Relaxed structures from a DFT study of ZrCp(NMe2)3 adsorbed on TiN(111), with a full layer of NH in the places of the next N

They can include metastable forms and reference structures, such as a clean host or a free molecule. Learned potentials proposed many of the starting structures, and made any amorphous part.

A slab (C11H42N79O19Ti76Zr), relaxed in r2SCAN+rVV10 with the first 76 atoms held:
228
Lattice="13.0203 0 0 -6.5102 11.2759 0 0 0 34" pbc="T T F"
O 1.713 0.198 5
O 6.853 0.791 5
O 11.992 1.385 5
O 4.112 1.978 5
O 9.251 2.572 5
O 1.371 3.165 5
O 6.51 3.759 5
O -1.371 4.352 5
O 3.769 4.946 5
O 8.909 5.539 5
O 1.028 6.133 5
O 6.168 6.726 5
O -1.713 7.319 5
O 3.426 7.913 5
O -4.454 8.506 5
O 0.685 9.1 5
O 5.825 9.693 5
O -2.056 10.287 5
O 3.084 10.88 5
Ti 3.426 0.396 5.95
Ti 8.566 0.989 5.95
Ti 0.685 1.583 5.95
Ti 5.825 2.176 5.95
Ti 10.964 2.769 5.95
Ti 3.084 3.363 5.95
Ti 8.223 3.957 5.95
Ti 0.343 4.55 5.95
Ti 5.482 5.143 5.95
Ti -2.398 5.737 5.95
Ti 2.741 6.33 5.95
Ti 7.881 6.924 5.95
Ti 0 7.517 5.95
Ti 5.14 8.111 5.95
Ti -2.741 8.704 5.95
Ti 2.398 9.298 5.95
Ti -5.482 9.891 5.95
Ti -0.343 10.485 5.95
Ti 4.797 11.078 5.95
N 0 0 7.17
N 5.14 0.594 7.17
N 10.279 1.187 7.17
N 2.398 1.78 7.17
N 7.538 2.374 7.17
N -0.343 2.967 7.17
N 4.797 3.561 7.17
N 9.937 4.154 7.17
N 2.056 4.748 7.17
N 7.195 5.341 7.17
N -0.685 5.935 7.17
N 4.454 6.528 7.17
N -3.426 7.122 7.17
N 1.713 7.715 7.17
N 6.853 8.309 7.17
N -1.028 8.902 7.17
N 4.112 9.495 7.17
N -3.769 10.089 7.17
N 1.371 10.682 7.17
Ti 1.713 0.198 8.389
Ti 6.853 0.791 8.389
Ti 11.992 1.385 8.389
Ti 4.112 1.978 8.389
Ti 9.251 2.572 8.389
Ti 1.371 3.165 8.389
Ti 6.51 3.759 8.389
Ti -1.371 4.352 8.389
Ti 3.769 4.946 8.389
Ti 8.909 5.539 8.389
Ti 1.028 6.133 8.389
Ti 6.168 6.726 8.389
Ti -1.713 7.319 8.389
Ti 3.426 7.913 8.389
Ti -4.454 8.506 8.389
Ti 0.685 9.1 8.389
Ti 5.825 9.693 8.389
Ti -2.056 10.287 8.389
Ti 3.084 10.88 8.389
N 3.428 0.395 9.61
N 8.566 0.989 9.61
N 0.686 1.583 9.609
N 5.826 2.176 9.609
N 10.965 2.77 9.608
N 3.084 3.363 9.608
N 8.224 3.957 9.609
N 0.344 4.55 9.609
N 5.484 5.144 9.609
N -2.398 5.738 9.61
N 2.741 6.331 9.608
N 7.882 6.925 9.61
N 0 7.519 9.611
N 5.141 8.111 9.609
N -2.74 8.704 9.611
N 2.398 9.299 9.61
N -5.481 9.891 9.61
N -0.342 10.484 9.612
N 4.798 11.079 9.608
Ti 0.001 0.003 10.829
Ti 5.143 0.594 10.834
Ti 10.281 1.187 10.83
Ti 2.4 1.781 10.827
Ti 7.541 2.376 10.829
Ti -0.341 2.969 10.831
Ti 4.796 3.561 10.83
Ti 9.938 4.153 10.83
Ti 2.057 4.749 10.833
Ti 7.199 5.341 10.834
Ti -0.68 5.933 10.827
Ti 4.457 6.529 10.825
Ti -3.427 7.123 10.834
Ti 1.716 7.716 10.834
Ti 6.856 8.309 10.834
Ti -1.025 8.904 10.837
Ti 4.116 9.498 10.828
Ti -3.766 10.088 10.836
Ti 1.372 10.684 10.834
N 1.712 0.201 12.046
N 11.994 1.385 12.05
N 4.112 1.98 12.048
N 9.252 2.574 12.049
N 6.513 3.758 12.049
N -1.367 4.352 12.047
N 3.77 4.946 12.046
N 6.169 6.727 12.05
N -1.712 7.322 12.049
N 3.429 7.914 12.045
N 5.824 9.695 12.048
N 3.085 10.881 12.049
N 6.853 0.79 12.052
N 1.371 3.165 12.051
N 8.907 5.54 12.052
N 1.026 6.132 12.052
N -4.452 8.505 12.059
N 0.685 9.102 12.056
N -2.052 10.285 12.058
Ti 3.431 0.402 13.273
Ti 8.568 0.996 13.276
Ti 0.688 1.581 13.284
Ti 5.831 2.182 13.279
Ti 10.969 2.768 13.278
Ti 3.087 3.359 13.281
Ti 8.228 3.962 13.29
Ti 0.344 4.552 13.29
Ti 5.48 5.145 13.274
Ti -2.396 5.736 13.265
Ti 2.744 6.324 13.272
Ti 7.884 6.929 13.299
Ti 0.004 7.513 13.288
Ti 5.132 8.108 13.276
Ti -2.746 8.709 13.302
Ti 2.397 9.303 13.28
Ti -5.488 9.891 13.277
Ti -0.345 10.481 13.304
Ti 4.797 11.078 13.284
N 9.943 4.156 14.348
N 1.721 7.714 14.341
N -3.774 10.098 14.341
N 5.141 0.598 14.358
N 10.28 1.188 14.353
N 2.401 1.778 14.356
N 7.54 2.376 14.357
N -0.343 2.967 14.357
N 4.799 3.562 14.352
N 2.059 4.747 14.354
N 7.191 5.342 14.351
N -0.689 5.935 14.356
N 4.453 6.528 14.353
N -3.42 7.12 14.361
N 6.848 8.31 14.357
N -1.029 8.896 14.366
N 4.11 9.494 14.355
N 1.375 10.687 14.354
N -6.508 11.274 14.357
H 1.815 7.698 15.349
H -3.83 10.207 15.345
H 5.143 0.656 15.37
H 10.286 1.193 15.367
H 2.404 1.775 15.371
H 7.549 2.378 15.371
H -0.337 2.961 15.372
H 4.8 3.565 15.367
H 10.002 4.141 15.361
H 2.073 4.733 15.368
H 7.147 5.338 15.363
H -0.754 5.933 15.369
H 4.453 6.52 15.368
H -3.339 7.034 15.37
H 6.78 8.326 15.369
H -1.019 8.784 15.376
H 4.114 9.497 15.37
H 1.404 10.737 15.366
H -6.503 11.274 15.372
H 0.917 9.044 16.543
H -4.327 8.624 16.62
H 8.69 4.968 16.7
H 0.866 6.55 16.693
H -2.16 10.167 16.747
H 8.138 6.553 17.238
C -3.895 9.02 17.529
H -2.224 4.027 17.607
C 8.617 5.633 17.573
C 0.584 9.059 17.591
C -2.747 9.842 17.596
C 0.531 6.681 17.732
H 0.031 9.986 17.749
N -0.228 7.907 17.912
H -0.069 5.801 17.984
N -3.102 5.887 18.152
H 1.487 9.095 18.221
H 7.945 5.14 18.295
H 1.424 6.662 18.378
C -2.481 4.619 18.501
Zr -2.101 7.625 18.74
C -4.35 8.796 18.852
C -2.488 10.122 18.958
H 9.862 4.002 19.113
H -1.57 4.769 19.084
H 7.82 8.194 19.138
H -1.669 10.711 19.345
C -3.482 9.48 19.736
N -1.494 7.056 20.634
H 0.452 7.825 20.599
H -3.556 9.5 20.812
H -3.381 6.224 21.032
C -0.27 7.42 21.31
C -2.46 6.496 21.555
H 0.188 6.549 21.803
H -2.073 5.586 22.038
H -0.438 8.176 22.094
H -2.724 7.201 22.361

A slab (C11H42N79O19Ti76Zr), relaxed in r2SCAN+rVV10 with the first 76 atoms held:
228
Lattice="13.0203 0 0 -6.5102 11.2759 0 0 0 34" pbc="T T F"
O 1.713 0.198 5
O 6.853 0.791 5
O 11.992 1.385 5
O 4.112 1.978 5
O 9.251 2.572 5
O 1.371 3.165 5
O 6.51 3.759 5
O -1.371 4.352 5
O 3.769 4.946 5
O 8.909 5.539 5
O 1.028 6.133 5
O 6.168 6.726 5
O -1.713 7.319 5
O 3.426 7.913 5
O -4.454 8.506 5
O 0.685 9.1 5
O 5.825 9.693 5
O -2.056 10.287 5
O 3.084 10.88 5
Ti 3.426 0.396 5.95
Ti 8.566 0.989 5.95
Ti 0.685 1.583 5.95
Ti 5.825 2.176 5.95
Ti 10.964 2.769 5.95
Ti 3.084 3.363 5.95
Ti 8.223 3.957 5.95
Ti 0.343 4.55 5.95
Ti 5.482 5.143 5.95
Ti -2.398 5.737 5.95
Ti 2.741 6.33 5.95
Ti 7.881 6.924 5.95
Ti 0 7.517 5.95
Ti 5.14 8.111 5.95
Ti -2.741 8.704 5.95
Ti 2.398 9.298 5.95
Ti -5.482 9.891 5.95
Ti -0.343 10.485 5.95
Ti 4.797 11.078 5.95
N 0 0 7.17
N 5.14 0.594 7.17
N 10.279 1.187 7.17
N 2.398 1.78 7.17
N 7.538 2.374 7.17
N -0.343 2.967 7.17
N 4.797 3.561 7.17
N 9.937 4.154 7.17
N 2.056 4.748 7.17
N 7.195 5.341 7.17
N -0.685 5.935 7.17
N 4.454 6.528 7.17
N -3.426 7.122 7.17
N 1.713 7.715 7.17
N 6.853 8.309 7.17
N -1.028 8.902 7.17
N 4.112 9.495 7.17
N -3.769 10.089 7.17
N 1.371 10.682 7.17
Ti 1.713 0.198 8.389
Ti 6.853 0.791 8.389
Ti 11.992 1.385 8.389
Ti 4.112 1.978 8.389
Ti 9.251 2.572 8.389
Ti 1.371 3.165 8.389
Ti 6.51 3.759 8.389
Ti -1.371 4.352 8.389
Ti 3.769 4.946 8.389
Ti 8.909 5.539 8.389
Ti 1.028 6.133 8.389
Ti 6.168 6.726 8.389
Ti -1.713 7.319 8.389
Ti 3.426 7.913 8.389
Ti -4.454 8.506 8.389
Ti 0.685 9.1 8.389
Ti 5.825 9.693 8.389
Ti -2.056 10.287 8.389
Ti 3.084 10.88 8.389
N 3.427 0.395 9.609
N 8.567 0.99 9.611
N 0.685 1.582 9.61
N 5.826 2.176 9.61
N 10.964 2.769 9.61
N 3.084 3.364 9.608
N 8.224 3.956 9.609
N 0.344 4.551 9.608
N 5.483 5.144 9.609
N -2.397 5.736 9.608
N 2.742 6.331 9.61
N 7.881 6.924 9.609
N 0.001 7.517 9.608
N 5.14 8.112 9.61
N -2.741 8.705 9.609
N 2.4 9.299 9.61
N -5.482 9.891 9.61
N -0.342 10.486 9.61
N 4.797 11.078 9.611
Ti 5.14 0.594 10.83
Ti 10.28 1.187 10.837
Ti 2.403 1.781 10.829
Ti 7.54 2.373 10.834
Ti -0.341 2.972 10.827
Ti 4.8 3.562 10.831
Ti 9.937 4.155 10.834
Ti 2.057 4.748 10.831
Ti 7.195 5.343 10.828
Ti -0.683 5.934 10.833
Ti 4.455 6.526 10.829
Ti -3.425 7.122 10.825
Ti 1.715 7.715 10.827
Ti 6.854 8.31 10.835
Ti -1.024 8.901 10.829
Ti 4.115 9.498 10.838
Ti -3.767 10.091 10.833
Ti 1.373 10.684 10.834
Ti -6.507 11.273 10.833
N 11.99 1.384 12.048
N 4.111 1.978 12.05
N 1.371 3.168 12.046
N 6.51 3.759 12.049
N 3.77 4.947 12.05
N 8.908 5.54 12.045
N 6.167 6.724 12.049
N -1.712 7.321 12.046
N 3.426 7.91 12.047
N -4.454 8.507 12.049
N 0.685 9.099 12.049
N -2.055 10.289 12.049
N 1.715 0.195 12.051
N 6.855 0.792 12.053
N 9.252 2.57 12.056
N -1.367 4.35 12.052
N 1.03 6.133 12.051
N 5.827 9.695 12.059
N 3.085 10.884 12.059
Ti 3.421 0.397 13.29
Ti 8.573 0.989 13.303
Ti 0.686 1.585 13.26
Ti 5.821 2.175 13.277
Ti 10.968 2.776 13.288
Ti 3.085 3.367 13.278
Ti 8.221 3.954 13.279
Ti 0.342 4.55 13.291
Ti 5.485 5.144 13.284
Ti -2.393 5.743 13.272
Ti 2.743 6.333 13.284
Ti 7.889 6.918 13.276
Ti 0.005 7.521 13.281
Ti 5.145 8.106 13.278
Ti -2.739 8.702 13.274
Ti 2.394 9.299 13.275
Ti -5.487 9.892 13.299
Ti -0.348 10.487 13.28
Ti 4.797 11.072 13.302
N 2.395 1.784 14.346
N 9.936 4.161 14.34
N 4.107 9.487 14.344
N -3.766 10.084 14.349
N 0.001 0.007 14.36
N 5.138 0.593 14.357
N 10.287 1.189 14.366
N 7.534 2.375 14.355
N -0.339 2.962 14.355
N 4.797 3.561 14.353
N 2.057 4.746 14.357
N 7.199 5.34 14.355
N -0.685 5.937 14.354
N 4.457 6.53 14.357
N -3.424 7.12 14.353
N 1.715 7.717 14.356
N 6.856 8.303 14.357
N -1.028 8.902 14.352
N 1.368 10.68 14.358
H 9.901 4.243 15.349
H 4.055 9.386 15.35
H 0.05 0.128 15.367
H 5.135 0.596 15.372
H 10.381 1.249 15.375
H 2.365 1.834 15.358
H 7.486 2.37 15.368
H -0.301 2.895 15.367
H 4.792 3.558 15.368
H 2.063 4.75 15.372
H 7.198 5.337 15.37
H -0.675 5.953 15.368
H 4.457 6.529 15.372
H -3.414 7.119 15.367
H 1.72 7.715 15.371
H 6.88 8.228 15.369
H -1.028 8.896 15.366
H -3.739 10.043 15.361
H 1.328 10.653 15.371
H 9.221 2.808 16.557
H 5.732 9.778 16.603
H 2.471 0.32 16.702
H -1.622 4.056 16.666
H 3.308 10.868 16.789
H -5.177 10.353 17.22
H 2.19 2.645 17.498
C 5.199 9.965 17.526
C 9.404 2.526 17.604
C 3.912 10.539 17.624
C -4.619 11.225 17.56
C -1.546 3.702 17.705
H 8.893 1.579 17.784
N 10.815 2.421 17.895
H -0.478 3.638 17.939
N 1.013 0.972 18.088
H 8.924 3.291 18.236
H -3.888 10.892 18.317
C 1.799 2.154 18.405
H -1.977 4.477 18.359
Zr 12.036 0.96 18.703
C 5.662 9.704 18.84
H 2.667 1.896 19.032
H 1.21 2.887 18.961
C 3.58 10.639 18.995
H 6.619 9.278 19.104
H 2.668 11.052 19.404
C 4.66 10.118 19.748
N -0.754 1.797 20.581
H 10.588 3.047 20.582
H 4.714 10.059 20.825
H 0.959 0.637 20.942
C 11.332 2.653 21.276
C 0.255 1.279 21.48
H -1.174 3.505 21.747
H 0.836 2.093 21.941
H 10.799 2.12 22.081
H -0.181 0.69 22.302

A slab (C11H42N79O19Ti76Zr), relaxed in r2SCAN+rVV10 with the first 76 atoms held:
228
Lattice="13.0203 0 0 -6.5102 11.2759 0 0 0 34" pbc="T T F"
O 1.713 0.198 5
O 6.853 0.791 5
O 11.992 1.385 5
O 4.112 1.978 5
O 9.251 2.572 5
O 1.371 3.165 5
O 6.51 3.759 5
O -1.371 4.352 5
O 3.769 4.946 5
O 8.909 5.539 5
O 1.028 6.133 5
O 6.168 6.726 5
O -1.713 7.319 5
O 3.426 7.913 5
O -4.454 8.506 5
O 0.685 9.1 5
O 5.825 9.693 5
O -2.056 10.287 5
O 3.084 10.88 5
Ti 3.426 0.396 5.95
Ti 8.566 0.989 5.95
Ti 0.685 1.583 5.95
Ti 5.825 2.176 5.95
Ti 10.964 2.769 5.95
Ti 3.084 3.363 5.95
Ti 8.223 3.957 5.95
Ti 0.343 4.55 5.95
Ti 5.482 5.143 5.95
Ti -2.398 5.737 5.95
Ti 2.741 6.33 5.95
Ti 7.881 6.924 5.95
Ti 0 7.517 5.95
Ti 5.14 8.111 5.95
Ti -2.741 8.704 5.95
Ti 2.398 9.298 5.95
Ti -5.482 9.891 5.95
Ti -0.343 10.485 5.95
Ti 4.797 11.078 5.95
N 0 0 7.17
N 5.14 0.594 7.17
N 10.279 1.187 7.17
N 2.398 1.78 7.17
N 7.538 2.374 7.17
N -0.343 2.967 7.17
N 4.797 3.561 7.17
N 9.937 4.154 7.17
N 2.056 4.748 7.17
N 7.195 5.341 7.17
N -0.685 5.935 7.17
N 4.454 6.528 7.17
N -3.426 7.122 7.17
N 1.713 7.715 7.17
N 6.853 8.309 7.17
N -1.028 8.902 7.17
N 4.112 9.495 7.17
N -3.769 10.089 7.17
N 1.371 10.682 7.17
Ti 1.713 0.198 8.389
Ti 6.853 0.791 8.389
Ti 11.992 1.385 8.389
Ti 4.112 1.978 8.389
Ti 9.251 2.572 8.389
Ti 1.371 3.165 8.389
Ti 6.51 3.759 8.389
Ti -1.371 4.352 8.389
Ti 3.769 4.946 8.389
Ti 8.909 5.539 8.389
Ti 1.028 6.133 8.389
Ti 6.168 6.726 8.389
Ti -1.713 7.319 8.389
Ti 3.426 7.913 8.389
Ti -4.454 8.506 8.389
Ti 0.685 9.1 8.389
Ti 5.825 9.693 8.389
Ti -2.056 10.287 8.389
Ti 3.084 10.88 8.389
N 3.426 0.396 9.61
N 8.567 0.989 9.608
N 0.687 1.583 9.61
N 5.825 2.176 9.609
N 10.966 2.771 9.609
N 3.084 3.362 9.61
N 8.224 3.957 9.609
N 0.343 4.55 9.61
N 5.483 5.143 9.609
N -2.398 5.738 9.611
N 2.742 6.331 9.609
N 7.882 6.924 9.611
N 0 7.518 9.61
N 5.141 8.111 9.609
N -2.74 8.704 9.611
N 2.4 9.299 9.609
N -5.481 9.891 9.61
N -0.342 10.484 9.609
N 4.798 11.078 9.609
Ti 0.002 0.001 10.831
Ti 5.141 0.592 10.828
Ti 10.28 1.187 10.825
Ti 2.4 1.781 10.836
Ti 7.54 2.373 10.828
Ti -0.341 2.968 10.835
Ti 4.799 3.561 10.831
Ti 9.939 4.157 10.832
Ti 2.058 4.745 10.829
Ti 7.197 5.342 10.83
Ti -0.685 5.936 10.832
Ti 4.459 6.529 10.831
Ti -3.425 7.122 10.835
Ti 1.716 7.719 10.827
Ti 6.857 8.31 10.832
Ti -1.027 8.903 10.834
Ti 4.114 9.495 10.833
Ti -3.767 10.089 10.834
Ti 1.373 10.683 10.832
N 6.853 0.791 12.047
N 11.994 1.383 12.047
N 4.111 1.979 12.05
N 9.251 2.57 12.044
N 6.51 3.759 12.047
N 3.771 4.942 12.048
N 1.027 6.133 12.041
N 3.428 7.918 12.049
N 3.084 10.88 12.049
N 1.713 0.198 12.053
N 1.373 3.166 12.056
N -1.371 4.356 12.053
N 8.912 5.54 12.053
N 6.169 6.726 12.052
N -1.713 7.318 12.056
N -4.452 8.506 12.054
N 0.689 9.099 12.052
N 5.827 9.693 12.05
N -2.056 10.287 12.052
Ti 3.431 0.394 13.282
Ti 8.569 0.991 13.28
Ti 0.691 1.582 13.29
Ti 5.827 2.174 13.273
Ti 10.962 2.768 13.268
Ti 3.082 3.368 13.296
Ti 8.22 3.957 13.274
Ti 0.341 4.548 13.285
Ti 5.481 5.142 13.286
Ti -2.391 5.734 13.303
Ti 2.743 6.335 13.258
Ti 7.88 6.922 13.283
Ti 0.004 7.52 13.283
Ti 5.141 8.113 13.288
Ti -2.739 8.703 13.291
Ti 2.396 9.296 13.295
Ti -5.481 9.893 13.286
Ti -0.342 10.488 13.277
Ti 4.799 11.084 13.274
N 9.932 4.146 14.347
N 2.055 4.758 14.345
N 4.451 6.525 14.344
N -0.001 0.001 14.357
N 5.143 0.595 14.354
N 10.281 1.189 14.353
N 2.403 1.78 14.36
N 7.539 2.374 14.351
N -0.344 2.965 14.351
N 4.799 3.56 14.357
N 7.195 5.338 14.354
N -0.674 5.936 14.359
N -3.427 7.12 14.362
N 1.714 7.708 14.354
N 6.852 8.308 14.358
N -1.025 8.905 14.353
N 4.114 9.498 14.353
N -3.767 10.089 14.358
N 1.371 10.687 14.354
H 5.144 0.595 15.369
H 10.279 1.184 15.367
H 2.432 1.762 15.374
H 7.537 2.37 15.366
H -0.429 2.941 15.361
H 4.844 3.492 15.368
H 9.888 4.081 15.358
H 2.044 4.866 15.352
H 7.203 5.332 15.369
H -0.572 5.98 15.37
H 4.431 6.512 15.356
H -3.447 7.122 15.376
H 1.757 7.625 15.366
H 6.86 8.306 15.373
H -0.99 8.918 15.367
H 4.145 9.56 15.364
H -3.763 10.093 15.372
H 1.345 10.712 15.367
H -6.509 11.273 15.372
H -2.124 5.236 16.61
H 1.206 3.434 16.699
H 4.365 8.033 16.742
H 2.354 9.302 16.69
H 3.612 4.566 16.867
H -1.781 7.605 16.971
H -1.013 4.054 17.306
C -1.548 4.981 17.51
C 1.7 3.72 17.618
C 2.978 4.313 17.707
C 4.062 7.597 17.706
H 0.978 8.868 17.702
C 2.071 8.876 17.664
H 4.507 6.604 17.778
N 2.622 7.542 17.835
N -0.64 6.053 17.864
C -1.393 7.295 17.954
H -2.275 4.788 18.317
H -0.783 8.108 18.355
H 2.426 9.565 18.448
H 4.511 8.224 18.493
Zr 1.32 6.097 18.574
H -2.258 7.186 18.628
C 1.19 3.582 18.933
C 3.261 4.543 19.075
H 0.228 3.173 19.203
H 4.156 4.997 19.475
C 2.157 4.086 19.834
N 0.942 7.011 20.391
H 2.749 8.064 20.518
H -0.908 6.049 20.635
H 2.066 4.126 20.909
C -0.177 6.614 21.219
C 1.915 7.76 21.154
H -0.69 7.49 21.643
H 1.469 8.668 21.587
H 2.324 7.175 21.994
H 0.137 5.985 22.069

A slab (C11H42N79O19Ti76Zr), relaxed in r2SCAN+rVV10 with the first 76 atoms held:
228
Lattice="13.0203 0 0 -6.5102 11.2759 0 0 0 34" pbc="T T F"
O 1.713 0.198 5
O 6.853 0.791 5
O 11.992 1.385 5
O 4.112 1.978 5
O 9.251 2.572 5
O 1.371 3.165 5
O 6.51 3.759 5
O -1.371 4.352 5
O 3.769 4.946 5
O 8.909 5.539 5
O 1.028 6.133 5
O 6.168 6.726 5
O -1.713 7.319 5
O 3.426 7.913 5
O -4.454 8.506 5
O 0.685 9.1 5
O 5.825 9.693 5
O -2.056 10.287 5
O 3.084 10.88 5
Ti 3.426 0.396 5.95
Ti 8.566 0.989 5.95
Ti 0.685 1.583 5.95
Ti 5.825 2.176 5.95
Ti 10.964 2.769 5.95
Ti 3.084 3.363 5.95
Ti 8.223 3.957 5.95
Ti 0.343 4.55 5.95
Ti 5.482 5.143 5.95
Ti -2.398 5.737 5.95
Ti 2.741 6.33 5.95
Ti 7.881 6.924 5.95
Ti 0 7.517 5.95
Ti 5.14 8.111 5.95
Ti -2.741 8.704 5.95
Ti 2.398 9.298 5.95
Ti -5.482 9.891 5.95
Ti -0.343 10.485 5.95
Ti 4.797 11.078 5.95
N 0 0 7.17
N 5.14 0.594 7.17
N 10.279 1.187 7.17
N 2.398 1.78 7.17
N 7.538 2.374 7.17
N -0.343 2.967 7.17
N 4.797 3.561 7.17
N 9.937 4.154 7.17
N 2.056 4.748 7.17
N 7.195 5.341 7.17
N -0.685 5.935 7.17
N 4.454 6.528 7.17
N -3.426 7.122 7.17
N 1.713 7.715 7.17
N 6.853 8.309 7.17
N -1.028 8.902 7.17
N 4.112 9.495 7.17
N -3.769 10.089 7.17
N 1.371 10.682 7.17
Ti 1.713 0.198 8.389
Ti 6.853 0.791 8.389
Ti 11.992 1.385 8.389
Ti 4.112 1.978 8.389
Ti 9.251 2.572 8.389
Ti 1.371 3.165 8.389
Ti 6.51 3.759 8.389
Ti -1.371 4.352 8.389
Ti 3.769 4.946 8.389
Ti 8.909 5.539 8.389
Ti 1.028 6.133 8.389
Ti 6.168 6.726 8.389
Ti -1.713 7.319 8.389
Ti 3.426 7.913 8.389
Ti -4.454 8.506 8.389
Ti 0.685 9.1 8.389
Ti 5.825 9.693 8.389
Ti -2.056 10.287 8.389
Ti 3.084 10.88 8.389
N 3.426 0.396 9.61
N 8.567 0.989 9.61
N 0.686 1.582 9.61
N 5.825 2.176 9.609
N 10.964 2.77 9.609
N 3.085 3.363 9.609
N 8.225 3.958 9.609
N 0.343 4.55 9.609
N 5.484 5.143 9.609
N -2.397 5.737 9.61
N 2.742 6.331 9.61
N 7.882 6.924 9.609
N 0.001 7.518 9.61
N 5.139 8.112 9.61
N -2.74 8.705 9.61
N 2.4 9.298 9.611
N -5.481 9.892 9.61
N -0.342 10.484 9.61
N 4.796 11.078 9.61
Ti 13.019 0 10.829
Ti 5.138 0.594 10.829
Ti 10.281 1.188 10.835
Ti 2.4 1.78 10.832
Ti 7.542 2.377 10.827
Ti -0.341 2.968 10.829
Ti 4.796 3.563 10.834
Ti 9.938 4.155 10.832
Ti 2.057 4.748 10.829
Ti 7.198 5.342 10.832
Ti -0.683 5.933 10.829
Ti 4.459 6.527 10.828
Ti -3.423 7.123 10.829
Ti 1.716 7.717 10.833
Ti 6.855 8.31 10.83
Ti -1.025 8.902 10.835
Ti 4.114 9.496 10.836
Ti -3.766 10.089 10.835
Ti 1.375 10.681 10.832
N 1.714 0.198 12.049
N 6.855 0.792 12.041
N 11.992 1.384 12.05
N 1.372 3.166 12.049
N 6.515 3.761 12.049
N -1.369 4.353 12.049
N 3.771 4.944 12.05
N 8.911 5.539 12.049
N 1.028 6.131 12.047
N 6.167 6.726 12.049
N -4.452 8.507 12.049
N 4.109 1.976 12.051
N 9.25 2.574 12.052
N -1.713 7.319 12.05
N 3.426 7.915 12.052
N 0.691 9.099 12.054
N 5.825 9.695 12.051
N -2.057 10.288 12.054
N 3.083 10.878 12.057
Ti 3.433 0.397 13.297
Ti 8.567 0.994 13.283
Ti 0.682 1.582 13.273
Ti 5.829 2.178 13.265
Ti 10.968 2.773 13.279
Ti 3.084 3.359 13.287
Ti 8.226 3.952 13.293
Ti 0.345 4.55 13.283
Ti 5.488 5.144 13.287
Ti -2.397 5.741 13.281
Ti 2.749 6.324 13.27
Ti 7.884 6.929 13.272
Ti 0.004 7.514 13.28
Ti 5.141 8.108 13.281
Ti -2.743 8.708 13.29
Ti 2.392 9.304 13.309
Ti -5.486 9.894 13.279
Ti -0.344 10.481 13.272
Ti 4.795 11.079 13.29
N 5.151 0.596 14.347
N 4.799 3.556 14.344
N -1.028 8.901 14.35
N 0.002 0.001 14.356
N 10.281 1.191 14.354
N 2.397 1.78 14.357
N 7.535 2.369 14.358
N -0.342 2.967 14.354
N 9.941 4.157 14.355
N 2.058 4.747 14.355
N 7.2 5.344 14.351
N -0.682 5.935 14.356
N 4.456 6.526 14.356
N -3.427 7.122 14.356
N 1.716 7.706 14.35
N 6.854 8.308 14.351
N 4.114 9.492 14.361
N -3.772 10.09 14.359
N 1.363 10.691 14.356
H 0.006 0.001 15.371
H 5.244 0.629 15.356
H 10.276 1.216 15.368
H 2.309 1.755 15.367
H 7.461 2.351 15.372
H -0.339 2.959 15.368
H 4.819 3.543 15.356
H 9.98 4.154 15.368
H 2.061 4.744 15.369
H 7.259 5.405 15.361
H -0.68 5.929 15.371
H 4.46 6.523 15.37
H -3.427 7.119 15.371
H 1.758 7.607 15.358
H 6.862 8.307 15.366
H -0.986 8.867 15.362
H 4.142 9.465 15.374
H -3.824 10.095 15.373
H 1.271 10.804 15.361
H 1.16 9.067 16.495
H 6.08 4.533 16.681
H 2.935 10.795 16.745
H 3.889 1.769 16.805
H 8.38 3.817 16.823
H -2.028 10.447 16.788
C 0.813 9.329 17.503
H -0.256 9.124 17.552
C 4.059 1.159 17.683
H 4.836 3.745 17.659
C 5.881 4.055 17.651
C -2.131 11.06 17.673
C 8.145 3.408 17.818
N 1.1 10.714 17.819
C 2.537 10.932 17.762
N 6.771 2.938 17.887
H 8.856 2.604 18.02
H 9.311 0.665 18.092
H 1.319 8.651 18.211
H 6.006 4.833 18.422
H 3.07 10.231 18.424
Zr 6.467 0.998 18.591
H 8.333 4.202 18.557
C 4.043 1.595 19.031
C -1.944 10.645 19.014
H -1.675 9.652 19.343
H 3.843 2.598 19.377
C 4.352 0.487 19.854
N 7.464 1.194 20.393
H 1.516 10.453 20.523
H 7.017 3.229 20.633
H 4.424 0.495 20.932
C 7.958 0.066 21.154
C 7.38 2.38 21.217
H 8.96 0.27 21.563
H 8.364 2.649 21.63
H 0.797 11.102 22.011
H 6.701 2.243 22.075
